Relaxed surfaces of HfAgGaS4 (Imma)

Miller indices refer to the conventional cell with roughly a = 7.5 Å, b = 7.5 Å, c = 10.6 Å. A slab's termination, or an adsorbate's site, needn't be the most stable one. Unless it was free, the lattice is the bulk crystal's, which may come from another functional.

A (211) slab (8 Ag, 8 Ga, 8 Hf and 32 S atoms), relaxed in r2SCAN+rVV10 with the first 19 atoms held:
56
Lattice="7.4683 0 0 3.5405 12.5032 0 0 0 27.3786" pbc="T T F"
Ga 3.387 5.854 11.719
S 3.469 8.062 12.149
S 1.864 1.636 12.232
S 5.662 1.609 12.241
S 7.387 7.893 12.2
Hf 0 0 12.963
S 3.622 4.61 13.726
S 5.347 10.895 13.685
S 9.144 10.868 13.694
S 7.54 4.442 13.777
Ga 7.621 6.649 14.207
Hf 1.893 2.856 14.511
Ag 5.627 2.856 14.511
Ag 3.663 9.107 14.511
Ga 7.173 11.566 14.815
S 3.714 1.27 15.246
S 7.632 1.101 15.296
S 5.65 7.347 15.329
S 9.448 7.32 15.338
S 3.875 11.298 7.081
S 3.532 5.419 7.466
S 7.088 5.353 7.823
S 7.19 2.313 8.504
Ag 1.998 3.564 8.532
Ga 7.196 0.08 8.647
Ga 3.543 7.328 8.61
Ag 5.733 11.059 8.614
Hf 5.212 4.022 8.695
S 3.841 1.954 9.008
S 5.477 8.338 8.971
S 9.075 8.458 9.052
Hf 7.288 6.739 9.767
S 7.431 11.264 10.382
S 1.597 5.148 10.618
S 3.402 11.365 10.715
S 5.426 5.168 10.825
Ga 3.872 0.953 11.043
Ag 7.474 2.981 10.956
Ag 5.585 9.604 11.359
Hf 9.091 9.621 11.444
Hf 3.798 5.787 16.114
S 7.416 10.165 16.58
S 2.017 3.97 16.847
S 5.542 4.05 16.921
S 3.808 10.03 17.069
Ga 7.517 5.045 17.223
Ga 3.874 12.256 17.378
Ag 4.68 1.77 17.567
Hf 5.754 8.428 17.767
Ag 9.313 8.476 17.798
S 3.961 6.876 18.304
S 2.093 0.682 18.478
S 7.553 6.81 18.535
Hf 7.333 11.511 18.568
S 5.98 0.108 18.823
S 6.47 9.679 19.796

A (211) slab (8 Ag, 8 Ga, 8 Hf and 32 S atoms), relaxed in r2SCAN+rVV10 with the first 23 atoms held:
56
Lattice="7.4683 0 0 3.5405 12.5032 0 0 0 26.6654" pbc="T T F"
S 1.921 4.076 11.328
S 5.592 4.103 11.319
S 3.857 10.153 11.411
S 7.408 10.322 11.36
Ga 3.939 12.36 11.841
Ag 3.908 2.316 12.145
Hf 5.678 8.567 12.145
Ag 9.413 8.567 12.145
Ga 7.418 4.775 12.45
S 3.949 6.813 12.931
S 7.5 6.982 12.88
S 2.224 0.529 12.972
S 5.895 0.556 12.963
Hf 7.571 11.423 13.694
S 5.707 9.788 14.425
S 9.378 9.815 14.416
S 4.102 3.362 14.508
S 7.653 3.531 14.457
Ga 4.184 5.569 14.938
Ag 2.189 1.776 15.242
Hf 5.924 1.776 15.242
Ag 7.694 8.028 15.242
Ga 3.735 10.486 15.546
S 5.34 10.429 7.894
S 8.946 10.542 7.982
S 7.718 3.981 8.12
S 3.777 4.482 8.406
Ag 3.975 8.278 8.457
Ag 5.656 2.678 9.022
S 3.692 0.981 9.186
Hf 2.163 2.927 9.211
Hf 3.451 11.102 9.156
Ga 7.152 11.221 9.206
Ga 7.712 5.711 9.691
S 9.49 7.271 9.706
S 7.649 0.909 9.775
S 5.787 7.25 9.918
Hf 3.861 5.806 10.573
S 4.204 0.081 15.835
S 2.159 6.186 15.87
S 0.273 0.195 16.081
S 5.966 6.233 16.084
Hf 7.786 4.583 16.937
S 3.77 9.33 17.498
S 5.938 2.924 17.597
S 2.126 2.951 17.636
Hf 2.353 7.351 18.011
Ga 3.986 4.059 18.068
S 7.857 8.981 18.092
Ag 5.618 7.798 18.226
Ag 4.424 12.158 18.471
S 7.999 5.903 18.879
Ga 8.055 11.054 18.909
S 4.046 5.956 19.238
S 9.772 12.145 19.649
S 6.381 12.146 19.784

A (101) slab (8 Ag, 8 Ga, 8 Hf and 32 S atoms), relaxed in r2SCAN+rVV10 with the first 22 atoms held:
56
Lattice="7.4683 0 0 -0.103 12.9944 0 0 0 26.9192" pbc="T T F"
S 0.332 0.176 11.881
S 4.002 0.156 11.902
S 5.892 3.45 11.881
S 0.217 6.653 11.902
S 4.014 6.673 11.881
S 2.106 9.948 11.881
S 1.974 3.326 12.006
S 5.657 9.823 12.006
Ga 5.974 1.305 12.555
Ga 2.188 7.802 12.555
Ag 5.698 5.496 13.46
Ag 1.912 11.993 13.46
Ga 1.74 3.189 14.364
Ga 5.422 9.687 14.364
S 5.739 1.168 14.913
S 1.953 7.665 14.913
S 1.822 1.044 15.038
S 3.711 4.338 15.017
S 7.382 4.319 15.038
S 5.504 7.541 15.038
S -0.075 10.835 15.017
S 3.596 10.816 15.038
Ag 2.146 3.442 7.554
S 0.076 8.757 8.801
S 5.682 11.944 8.804
S 3.921 2.287 8.91
S 2 5.558 8.896
S 4.01 8.867 8.937
S 0.29 2.338 8.976
Ga 5.801 1.109 9.095
Ga 2.02 7.793 9.13
S 5.904 5.612 9.192
S 2.12 12.119 9.196
Hf 5.854 7.726 10.424
Ag -0.021 10.819 10.355
Hf 3.915 11.018 10.433
Hf 2.157 1.174 10.489
Ag 3.774 4.424 10.488
Hf 0.197 4.554 10.482
Ag 3.939 0.071 16.431
Hf 5.557 3.32 16.431
Hf -0.055 12.935 16.437
Hf 3.695 6.471 16.486
Hf 1.757 9.763 16.495
Ag 0.163 6.67 16.564
S 5.49 5.37 17.723
S 1.707 11.876 17.727
Ga 1.912 3.386 17.824
Ga 5.591 9.696 17.789
S 7.424 2.156 17.944
S 3.792 2.208 18.01
S 3.601 8.622 17.982
S 5.61 11.931 18.023
S 1.929 5.545 18.115
S 0.066 8.731 18.118
Ag 5.567 1.052 19.365

A (100) slab (6 Ag, 6 Ga, 6 Hf and 24 S atoms), relaxed in r2SCAN+rVV10 with the first 20 atoms held:
42
Lattice="7.5196 0 0 0 10.7337 0 0 0 25.7483" pbc="T T F"
S 5.64 0.094 11.101
Ag 1.88 2.683 11.083
S 5.64 5.273 11.064
S 1.88 5.461 11.064
Ag 5.64 8.05 11.083
S 1.88 10.64 11.101
Hf 0 0 12.874
Hf 3.76 0 12.874
S 0.015 2.524 12.874
S 3.745 2.524 12.874
Ga 5.64 3.738 12.874
Ga 1.88 6.996 12.874
S 3.775 8.209 12.874
S 7.505 8.209 12.874
S 5.64 0.094 14.647
S 1.88 10.64 14.647
Ag 1.88 2.683 14.666
S 5.64 5.273 14.684
S 1.88 5.461 14.684
Ag 5.64 8.05 14.666
Ag 5.64 7.82 7.417
S 1.88 5.156 7.626
S 5.64 5.349 7.567
S 0.05 2.717 9.136
S 3.71 2.717 9.136
Hf 0.033 5.256 9.175
Hf 3.727 5.256 9.175
S 3.793 7.926 9.163
S 7.487 7.926 9.163
Ga 1.88 8.657 9.927
Ga 5.64 2.13 9.952
Ga 5.64 2.13 15.797
Ga 1.88 8.657 15.821
S 0.05 2.717 16.612
S 3.71 2.717 16.612
Hf 0.033 5.256 16.573
Hf 3.727 5.256 16.573
S 3.793 7.926 16.585
S 7.487 7.926 16.585
S 1.88 5.156 18.122
S 5.64 5.349 18.181
Ag 5.64 7.82 18.331
